Relaxed structures from a DFT study of these cases:
- HfI4 adsorbed on a full inhibitor layer of ethanol (bound by EtOH → C2H5O* + ½ H2; 4.7 per nm²) on bare Cu(111)
- the reaction HfI4 → HfI3* + I* at a full inhibitor layer of ethanol (bound by EtOH → C2H5O* + ½ H2; 4.7 per nm²) on bare Cu(111)
- HfI4 adsorbed on a full inhibitor layer of ethanol (bound by EtOH → C2H5O* + ½ H2; 4.7 per nm²), less one molecule per cell, on bare Cu(111)

They can include metastable forms and reference structures, such as a clean host or a free molecule. Learned potentials proposed many of the starting structures, and made any amorphous part.

A slab (C14Cu108H35HfI4O7), relaxed in r2SCAN+rVV10 with the first 54 atoms held:
169
Lattice="13.0813 0 0 -6.5407 11.3288 0 0 0 27.5" pbc="T T F"
Cu 2.907 0 6
Cu 7.267 0 6
Cu 11.628 0 6
Cu 0.727 1.259 6
Cu 5.087 1.259 6
Cu 9.448 1.259 6
Cu -1.454 2.518 6
Cu 2.907 2.518 6
Cu 7.267 2.518 6
Cu 0.727 3.776 6
Cu 5.087 3.776 6
Cu 9.448 3.776 6
Cu -1.454 5.035 6
Cu 2.907 5.035 6
Cu 7.267 5.035 6
Cu -3.634 6.294 6
Cu 0.727 6.294 6
Cu 5.087 6.294 6
Cu -1.454 7.553 6
Cu 2.907 7.553 6
Cu 7.267 7.553 6
Cu -3.634 8.811 6
Cu 0.727 8.811 6
Cu 5.087 8.811 6
Cu -5.814 10.07 6
Cu -1.453 10.07 6
Cu 2.907 10.07 6
Cu 1.454 0 8.055
Cu 5.814 0 8.055
Cu 10.174 0 8.055
Cu -0.727 1.259 8.055
Cu 3.634 1.259 8.055
Cu 7.994 1.259 8.055
Cu 1.454 2.518 8.055
Cu 5.814 2.518 8.055
Cu 10.174 2.518 8.055
Cu -0.727 3.776 8.055
Cu 3.634 3.776 8.055
Cu 7.994 3.776 8.055
Cu -2.907 5.035 8.055
Cu 1.454 5.035 8.055
Cu 5.814 5.035 8.055
Cu -0.727 6.294 8.055
Cu 3.634 6.294 8.055
Cu 7.994 6.294 8.055
Cu -2.907 7.553 8.055
Cu 1.454 7.553 8.055
Cu 5.814 7.553 8.055
Cu -5.087 8.811 8.055
Cu -0.727 8.811 8.055
Cu 3.634 8.811 8.055
Cu -2.907 10.07 8.055
Cu 1.454 10.07 8.055
Cu 5.814 10.07 8.055
Cu 4.359 0.001 10.078
Cu 6.522 1.246 10.085
Cu 10.895 1.241 10.109
Cu 2.162 1.266 10.099
Cu -0.014 2.511 10.147
Cu 4.351 2.506 10.098
Cu 8.723 2.503 10.082
Cu 10.888 3.748 10.086
Cu 2.183 3.765 10.106
Cu 6.523 3.767 10.085
Cu 0.009 5.026 10.077
Cu 4.364 5.019 10.145
Cu 8.74 5.024 10.135
Cu -2.194 6.299 10.087
Cu 2.181 6.277 10.104
Cu 6.54 6.294 10.075
Cu 4.349 7.536 10.098
Cu 8.711 7.538 10.12
Cu -2.198 8.795 10.083
Cu 2.17 8.792 10.087
Cu 6.536 8.805 10.102
Cu -4.376 10.044 10.114
Cu 0 10.034 10.085
Cu 4.344 10.054 10.129
Cu 2.181 11.312 10.12
Cu 6.527 11.316 10.081
Cu -0.017 7.538 10.155
Cu -1.472 5.027 12.03
Cu 7.225 0.002 12.095
Cu 2.882 2.479 12.144
Cu 7.257 2.497 12.066
Cu 2.979 5.03 12.144
Cu 7.264 5.007 12.093
Cu 0.671 6.31 12.142
Cu 2.932 7.512 12.119
Cu 7.267 7.536 12.129
Cu 5.084 8.796 12.123
Cu -1.457 10.086 12.082
Cu -3.616 11.311 12.068
Cu 5.031 11.299 12.135
Cu 5.101 1.207 12.177
Cu 9.381 1.192 12.156
Cu 0.751 1.269 12.155
Cu -1.421 2.531 12.153
Cu 0.703 3.735 12.157
Cu 5.145 3.782 12.187
Cu 9.398 3.792 12.183
Cu 9.403 6.226 12.186
Cu 5.114 6.267 12.151
Cu -1.438 7.555 12.174
Cu 0.656 8.837 12.183
Cu -3.655 8.872 12.16
Cu -5.792 10.049 12.152
Cu 2.884 10.076 12.179
O 13.034 0.017 13.507
O 4.352 2.524 13.543
O 10.174 2.453 13.502
O 1.487 5.039 13.477
O -2.965 7.56 13.503
O 2.158 8.72 13.518
I 5.853 7.626 14.429
C 0.063 0.021 14.925
H 8.034 1.644 14.865
C 10.05 2.391 14.915
C 1.424 5.055 14.898
C -3.006 7.646 14.923
C 2.12 8.739 14.94
H 1.483 1.624 14.993
C 4.545 2.457 14.954
H 8.158 3.403 14.999
H -0.685 4.641 14.971
H -0.28 6.362 14.987
H -2.595 9.757 15.008
H -0.2 2.152 15.103
H 5.869 4.147 15.062
H -1.154 8.735 15.097
H 0.918 10.522 15.08
H 2.668 10.804 15.114
H 5.329 1.717 15.166
H -4.055 7.743 15.233
H -5.756 10.579 15.226
H 10.511 1.46 15.268
C 8.598 2.458 15.33
H 1.741 4.075 15.275
H 4.167 4.555 15.276
H 2.135 5.803 15.268
H -2.617 6.706 15.334
H 1.329 8.057 15.279
H 3.075 8.356 15.317
C 0.506 1.38 15.42
H 3.618 2.096 15.417
H 10.612 3.227 15.354
C 0.022 5.38 15.363
C -2.196 8.824 15.418
H 5.634 11.065 15.353
C 4.929 3.809 15.508
C 1.872 10.137 15.456
H 7.842 5.723 16.043
H 8.498 2.373 16.415
H 0.583 1.396 16.51
H -0.04 5.385 16.455
H -2.224 8.883 16.51
H 1.851 10.148 16.549
H 5.047 3.766 16.595
H 7.45 4.396 17.148
C 7.812 5.425 17.097
H 9.891 4.933 17.237
O 6.856 6.243 17.745
H -3.569 6.597 17.71
C 9.165 5.563 17.755
I 3.136 6.645 18.149
I 6.232 9.891 18.359
Hf 5.694 7.277 18.744
H 9.12 5.255 18.801
I 6.178 6.65 21.312

A slab (C12Cu108H30HfI4O6), relaxed in r2SCAN+rVV10 with the first 54 atoms held:
161
Lattice="13.0813 0 0 -6.5407 11.3288 0 0 0 27.5" pbc="T T F"
Cu 2.907 0 6
Cu 7.267 0 6
Cu 11.628 0 6
Cu 0.727 1.259 6
Cu 5.087 1.259 6
Cu 9.448 1.259 6
Cu -1.454 2.518 6
Cu 2.907 2.518 6
Cu 7.267 2.518 6
Cu 0.727 3.776 6
Cu 5.087 3.776 6
Cu 9.448 3.776 6
Cu -1.454 5.035 6
Cu 2.907 5.035 6
Cu 7.267 5.035 6
Cu -3.634 6.294 6
Cu 0.727 6.294 6
Cu 5.087 6.294 6
Cu -1.454 7.553 6
Cu 2.907 7.553 6
Cu 7.267 7.553 6
Cu -3.634 8.811 6
Cu 0.727 8.811 6
Cu 5.087 8.811 6
Cu -5.814 10.07 6
Cu -1.453 10.07 6
Cu 2.907 10.07 6
Cu 1.454 0 8.055
Cu 5.814 0 8.055
Cu 10.174 0 8.055
Cu -0.727 1.259 8.055
Cu 3.634 1.259 8.055
Cu 7.994 1.259 8.055
Cu 1.454 2.518 8.055
Cu 5.814 2.518 8.055
Cu 10.174 2.518 8.055
Cu -0.727 3.776 8.055
Cu 3.634 3.776 8.055
Cu 7.994 3.776 8.055
Cu -2.907 5.035 8.055
Cu 1.454 5.035 8.055
Cu 5.814 5.035 8.055
Cu -0.727 6.294 8.055
Cu 3.634 6.294 8.055
Cu 7.994 6.294 8.055
Cu -2.907 7.553 8.055
Cu 1.454 7.553 8.055
Cu 5.814 7.553 8.055
Cu -5.087 8.811 8.055
Cu -0.727 8.811 8.055
Cu 3.634 8.811 8.055
Cu -2.907 10.07 8.055
Cu 1.454 10.07 8.055
Cu 5.814 10.07 8.055
Cu 2.17 1.247 10.14
Cu 6.524 1.224 10.102
Cu 10.897 1.244 10.108
Cu -0.015 2.497 10.13
Cu 4.338 2.489 10.091
Cu 8.723 2.508 10.083
Cu 2.192 3.744 10.13
Cu 6.536 3.777 10.092
Cu 10.884 3.752 10.091
Cu 0.009 5.018 10.073
Cu 4.332 5.026 10.108
Cu 8.715 5.011 10.132
Cu -2.207 6.294 10.124
Cu 2.184 6.257 10.098
Cu 6.529 6.283 10.098
Cu -0.031 7.545 10.104
Cu 4.338 7.541 10.079
Cu 8.702 7.532 10.103
Cu -2.19 8.793 10.09
Cu 2.162 8.788 10.088
Cu 6.534 8.79 10.129
Cu -0.011 10.034 10.12
Cu -4.375 10.064 10.129
Cu 4.351 10.061 10.094
Cu -2.19 11.297 10.107
Cu 2.167 11.327 10.1
Cu 6.532 11.32 10.085
Cu 9.397 1.203 12.133
Cu 5.143 1.251 12.113
Cu 7.244 2.497 12.069
Cu 0.722 3.792 12.127
Cu 5.076 3.776 12.077
Cu -1.424 5.032 12.066
Cu 0.73 6.301 12.105
Cu 5.048 6.272 12.106
Cu -3.684 8.787 12.1
Cu 5.042 8.788 12.106
Cu -1.43 10.05 12.143
Cu 2.887 10.048 12.085
Cu 0.726 11.295 12.148
Cu 5.027 11.299 12.118
Cu 0.725 1.289 12.174
Cu -1.403 2.545 12.157
Cu 2.898 2.545 12.225
Cu 9.422 3.774 12.168
Cu 2.883 5.025 12.217
Cu 7.209 4.96 12.164
Cu -3.591 6.24 12.173
Cu -1.431 7.502 12.196
Cu 2.867 7.517 12.158
Cu 7.213 7.569 12.155
Cu 0.749 8.754 12.2
Cu 7.261 10.04 12.154
Cu -3.65 11.287 12.16
O 10.199 2.428 13.513
O 7.952 6.275 13.52
O -2.307 8.782 13.536
O 6.457 11.303 13.519
O 3.768 1.147 13.555
H 6.187 1.796 14.541
I 4.435 7.974 14.505
I 0.959 10.085 14.643
H -2.076 5.577 14.669
Hf 1.446 7.169 14.709
H -4.73 8.867 14.655
H 7.007 4.156 14.796
I 2.448 4.443 14.815
C 4.233 0.999 14.9
C 10.23 2.078 14.898
H -0.741 4.454 14.945
C 7.801 6.142 14.936
C -2.616 8.636 14.918
C 6.378 11.255 14.945
H 10.247 0.985 14.975
H 5.775 5.407 14.958
O -0.253 6.427 14.992
H -3.895 10.372 15.018
H -1.956 11.299 15.033
H 5.016 2.995 15.11
H -2.678 7.569 15.15
H 1.554 1.171 15.208
C 5.346 1.962 15.222
H 0.044 2.055 15.189
H 8.118 2.236 15.214
H 5.327 11.2 15.241
H 11.158 2.462 15.334
C 6.769 5.099 15.287
C -1.177 5.406 15.282
C -3.926 9.309 15.253
H 6.853 10.334 15.293
H 8.777 5.879 15.363
H 7.513 7.112 15.355
C 0.516 1.134 15.537
H -1.793 9.052 15.512
H 3.396 1.16 15.588
C 9.043 2.626 15.64
H 9.024 3.714 15.579
H 5.695 1.814 16.248
H -4.169 9.19 16.313
H 6.737 4.931 16.368
H 0.489 1.115 16.63
H 9.083 2.336 16.694
C -1.499 5.369 16.759
H -2.231 4.583 16.96
H -1.91 6.324 17.091
H -0.598 5.169 17.338
I 1.953 7.512 17.445

A slab (C12Cu108H30HfI4O6), relaxed in r2SCAN+rVV10 with the first 54 atoms held:
161
Lattice="13.0813 0 0 -6.5407 11.3288 0 0 0 27.5" pbc="T T F"
Cu 2.907 0 6
Cu 7.267 0 6
Cu 11.628 0 6
Cu 0.727 1.259 6
Cu 5.087 1.259 6
Cu 9.448 1.259 6
Cu -1.454 2.518 6
Cu 2.907 2.518 6
Cu 7.267 2.518 6
Cu 0.727 3.776 6
Cu 5.087 3.776 6
Cu 9.448 3.776 6
Cu -1.454 5.035 6
Cu 2.907 5.035 6
Cu 7.267 5.035 6
Cu -3.634 6.294 6
Cu 0.727 6.294 6
Cu 5.087 6.294 6
Cu -1.454 7.553 6
Cu 2.907 7.553 6
Cu 7.267 7.553 6
Cu -3.634 8.811 6
Cu 0.727 8.811 6
Cu 5.087 8.811 6
Cu -5.814 10.07 6
Cu -1.453 10.07 6
Cu 2.907 10.07 6
Cu 1.454 0 8.055
Cu 5.814 0 8.055
Cu 10.174 0 8.055
Cu -0.727 1.259 8.055
Cu 3.634 1.259 8.055
Cu 7.994 1.259 8.055
Cu 1.454 2.518 8.055
Cu 5.814 2.518 8.055
Cu 10.174 2.518 8.055
Cu -0.727 3.776 8.055
Cu 3.634 3.776 8.055
Cu 7.994 3.776 8.055
Cu -2.907 5.035 8.055
Cu 1.454 5.035 8.055
Cu 5.814 5.035 8.055
Cu -0.727 6.294 8.055
Cu 3.634 6.294 8.055
Cu 7.994 6.294 8.055
Cu -2.907 7.553 8.055
Cu 1.454 7.553 8.055
Cu 5.814 7.553 8.055
Cu -5.087 8.811 8.055
Cu -0.727 8.811 8.055
Cu 3.634 8.811 8.055
Cu -2.907 10.07 8.055
Cu 1.454 10.07 8.055
Cu 5.814 10.07 8.055
Cu 8.71 0.001 10.099
Cu 6.526 1.229 10.1
Cu 10.9 1.247 10.107
Cu 2.172 1.251 10.14
Cu -0.012 2.5 10.132
Cu 4.34 2.494 10.09
Cu 8.726 2.512 10.082
Cu 2.195 3.749 10.128
Cu 6.539 3.781 10.091
Cu 10.887 3.755 10.089
Cu 0.011 5.02 10.072
Cu 4.337 5.031 10.109
Cu 8.719 5.016 10.13
Cu -2.201 6.297 10.125
Cu 2.188 6.262 10.094
Cu 6.532 6.288 10.098
Cu -0.027 7.549 10.104
Cu 4.342 7.544 10.078
Cu 8.706 7.535 10.103
Cu -2.187 8.796 10.089
Cu 2.165 8.792 10.087
Cu 6.538 8.794 10.127
Cu -0.009 10.038 10.121
Cu -4.372 10.068 10.13
Cu 4.354 10.064 10.095
Cu -2.188 11.3 10.107
Cu 6.533 11.324 10.085
Cu 9.398 1.207 12.13
Cu 5.146 1.253 12.112
Cu 7.247 2.499 12.068
Cu 0.727 3.79 12.13
Cu 5.081 3.777 12.077
Cu -1.421 5.03 12.066
Cu 0.734 6.295 12.101
Cu 5.052 6.277 12.108
Cu -3.678 8.791 12.101
Cu 5.045 8.792 12.106
Cu -1.426 10.053 12.143
Cu 2.887 10.052 12.086
Cu 0.728 11.298 12.145
Cu 5.026 11.301 12.12
Cu 0.729 1.289 12.175
Cu -1.402 2.544 12.157
Cu 2.903 2.547 12.223
Cu 9.424 3.778 12.166
Cu 2.888 5.027 12.212
Cu 7.212 4.965 12.16
Cu -3.585 6.243 12.173
Cu -1.424 7.498 12.196
Cu 2.869 7.519 12.152
Cu 7.218 7.574 12.157
Cu 0.752 8.753 12.199
Cu 7.265 10.043 12.154
Cu -3.646 11.29 12.163
O 10.198 2.431 13.509
O 7.959 6.275 13.516
O -2.292 8.778 13.529
O 6.458 11.305 13.516
O 3.776 1.145 13.556
H 6.2 1.787 14.537
I 4.462 7.952 14.5
I 0.996 10.084 14.639
H -2.043 5.547 14.663
Hf 1.469 7.16 14.708
H -4.706 8.842 14.658
H 7.041 4.134 14.775
I 2.462 4.435 14.811
C 4.246 0.987 14.898
C 10.249 2.066 14.889
H -0.693 4.442 14.945
H 5.795 5.372 14.944
C 7.814 6.127 14.931
C -2.592 8.623 14.913
C 6.4 11.249 14.943
H 10.278 0.973 14.951
O -0.231 6.421 14.989
H -3.878 10.351 15.027
H -1.942 11.286 15.02
H 5.031 2.981 15.121
H -2.646 7.554 15.139
H 1.575 1.172 15.177
C 5.361 1.947 15.222
H 0.059 2.049 15.201
H 8.138 2.209 15.227
H 11.178 2.454 15.318
C 6.791 5.071 15.272
C -1.143 5.388 15.279
C -3.905 9.286 15.255
H 6.882 10.328 15.28
H 5.354 11.191 15.255
H 8.794 5.865 15.352
H 7.519 7.089 15.361
C 0.545 1.128 15.53
H -1.768 9.04 15.503
H 3.412 1.143 15.591
H 9.042 3.68 15.625
C 9.066 2.59 15.654
H 5.715 1.791 16.245
H -4.144 9.159 16.315
H 6.759 4.894 16.351
H 0.543 1.1 16.623
H 9.117 2.271 16.699
C -1.469 5.348 16.755
H -2.176 4.541 16.959
H -1.91 6.291 17.082
H -0.562 5.177 17.337
I 1.985 7.516 17.441

A slab (C12Cu108H30HfI4O6), relaxed in r2SCAN+rVV10 with the first 54 atoms held:
161
Lattice="13.0813 0 0 -6.5407 11.3288 0 0 0 27.5" pbc="T T F"
Cu 2.907 0 6
Cu 7.267 0 6
Cu 11.628 0 6
Cu 0.727 1.259 6
Cu 5.087 1.259 6
Cu 9.448 1.259 6
Cu -1.454 2.518 6
Cu 2.907 2.518 6
Cu 7.267 2.518 6
Cu 0.727 3.776 6
Cu 5.087 3.776 6
Cu 9.448 3.776 6
Cu -1.454 5.035 6
Cu 2.907 5.035 6
Cu 7.267 5.035 6
Cu -3.634 6.294 6
Cu 0.727 6.294 6
Cu 5.087 6.294 6
Cu -1.454 7.553 6
Cu 2.907 7.553 6
Cu 7.267 7.553 6
Cu -3.634 8.811 6
Cu 0.727 8.811 6
Cu 5.087 8.811 6
Cu -5.814 10.07 6
Cu -1.453 10.07 6
Cu 2.907 10.07 6
Cu 1.454 0 8.055
Cu 5.814 0 8.055
Cu 10.174 0 8.055
Cu -0.727 1.259 8.055
Cu 3.634 1.259 8.055
Cu 7.994 1.259 8.055
Cu 1.454 2.518 8.055
Cu 5.814 2.518 8.055
Cu 10.174 2.518 8.055
Cu -0.727 3.776 8.055
Cu 3.634 3.776 8.055
Cu 7.994 3.776 8.055
Cu -2.907 5.035 8.055
Cu 1.454 5.035 8.055
Cu 5.814 5.035 8.055
Cu -0.727 6.294 8.055
Cu 3.634 6.294 8.055
Cu 7.994 6.294 8.055
Cu -2.907 7.553 8.055
Cu 1.454 7.553 8.055
Cu 5.814 7.553 8.055
Cu -5.087 8.811 8.055
Cu -0.727 8.811 8.055
Cu 3.634 8.811 8.055
Cu -2.907 10.07 8.055
Cu 1.454 10.07 8.055
Cu 5.814 10.07 8.055
Cu 8.716 0.008 10.105
Cu 6.524 1.229 10.094
Cu 2.168 1.253 10.137
Cu 10.896 1.255 10.116
Cu -0.011 2.505 10.14
Cu 4.34 2.493 10.087
Cu 8.729 2.504 10.081
Cu 2.192 3.749 10.125
Cu 6.544 3.779 10.088
Cu 10.894 3.76 10.079
Cu 0.015 5.021 10.072
Cu 4.34 5.032 10.107
Cu 8.719 5.017 10.12
Cu -2.2 6.301 10.123
Cu 2.186 6.265 10.086
Cu 6.531 6.285 10.099
Cu 4.345 7.543 10.075
Cu 8.704 7.534 10.096
Cu -0.027 7.553 10.105
Cu -2.187 8.798 10.087
Cu 2.165 8.796 10.087
Cu 6.539 8.793 10.128
Cu -0.009 10.039 10.119
Cu -4.378 10.07 10.123
Cu 4.356 10.062 10.092
Cu -2.19 11.301 10.104
Cu 6.535 11.325 10.082
Cu 5.154 1.249 12.111
Cu 7.253 2.493 12.065
Cu 0.733 3.802 12.148
Cu 5.088 3.774 12.071
Cu 9.434 3.77 12.118
Cu -1.414 5.043 12.064
Cu 0.736 6.304 12.099
Cu 5.06 6.269 12.117
Cu 2.871 7.523 12.14
Cu -3.689 8.79 12.081
Cu 5.046 8.791 12.106
Cu -1.43 10.055 12.143
Cu 2.893 10.055 12.084
Cu -3.661 11.289 12.149
Cu 0.73 11.298 12.137
Cu 5.036 11.306 12.104
Cu 9.401 1.2 12.186
Cu 0.721 1.302 12.177
Cu 2.905 2.549 12.215
Cu -1.401 2.565 12.165
Cu 2.894 5.033 12.188
Cu 7.22 4.957 12.159
Cu -3.58 6.241 12.163
Cu -1.428 7.505 12.21
Cu 7.224 7.564 12.156
Cu 0.752 8.759 12.202
Cu 7.253 10.037 12.159
O 3.757 1.161 13.525
O 10.189 2.509 13.523
O 7.992 6.253 13.516
O -2.335 8.812 13.527
O 6.465 11.323 13.519
I 4.533 7.741 14.467
H 6.167 1.697 14.62
H -4.803 8.842 14.646
I 0.942 9.99 14.648
I 2.309 4.336 14.744
H -2.064 5.689 14.721
Hf 1.491 7.136 14.713
C 4.129 1.099 14.903
C 10.124 2.752 14.928
H 7.486 3.999 14.873
C 7.922 6.105 14.937
C -2.67 8.744 14.909
H -4.04 10.414 14.856
C 6.128 11.294 14.907
H 11.579 0.042 15.004
H 5.062 3.037 14.957
H 6.06 5.039 14.991
H 4.39 0.064 15.147
H 9.768 3.777 15.087
H -0.771 4.551 15.112
O -0.235 6.504 15.055
H 8.211 1.814 15.202
H 0.048 2.046 15.17
C 5.297 2.002 15.209
H -2.684 7.693 15.21
C -4.016 9.375 15.188
H 11.135 2.686 15.342
C 7.09 4.91 15.33
H 8.942 6.008 15.33
H 6.421 10.321 15.318
C -1.192 5.529 15.375
H 7.491 7.016 15.367
H 9.585 0.752 15.515
H 3.265 1.386 15.512
H -1.876 9.234 15.487
H 1.352 0.956 15.63
C 0.27 1.088 15.647
C 9.216 1.772 15.625
H 5.556 1.95 16.27
H -4.244 9.344 16.258
H 7.083 4.783 16.416
H -0.058 1.126 16.689
H 9.15 2.002 16.692
C -1.561 5.587 16.841
H -2.307 4.824 17.072
H -1.97 6.565 17.102
I 2.123 7.412 17.432
H -0.678 5.414 17.457
